Relaxed crystal structures

TlDyF4 (P4/mmm), relaxed in r2SCAN:
{"group": "P4/mmm", "cell": {"a": 3.834, "c": 6.618}, "sites": [["Tl", "1a", 0, 0, 0], ["Dy", "1d", 0.5, 0.5, 0.5], ["F", "4i", 0, 0.5, 0.3103]]}

LiDyF4 (I41/a), relaxed in r2SCAN:
{"group": "I4_1/a", "origin": 1, "cell": {"a": 5.153, "c": 10.718}, "sites": [["Li", "4a", 0, 0, 0], ["Dy", "4b", 0, 0, 0.5], ["F", "16f", 0.2807, 0.1638, 0.0808]]}

MgCdF4 (I41/a), relaxed in r2SCAN:
{"group": "I4_1/a", "origin": 1, "cell": {"a": 5.19, "c": 10.774}, "sites": [["Mg", "4a", 0, 0, 0], ["Cd", "4b", 0, 0, 0.5], ["F", "16f", 0.2495, 0.1907, 0.0924]]}

KLuF4 (I41/amd), relaxed in r2SCAN:
{"group": "I4_1/amd", "origin": 2, "cell": {"a": 5.737, "c": 10.594}, "sites": [["K", "4a", 0, 0.75, 0.125], ["Lu", "4b", 0, 0.25, 0.375], ["F", "16f", 0.293, 0, 0]]}

AgInF4 (I41/a), relaxed in r2SCAN:
{"group": "I4_1/a", "origin": 1, "cell": {"a": 5.542, "c": 10.589}, "sites": [["Ag", "4a", 0, 0, 0], ["In", "4b", 0, 0, 0.5], ["F", "16f", 0.2832, 0.2742, 0.1083]]}
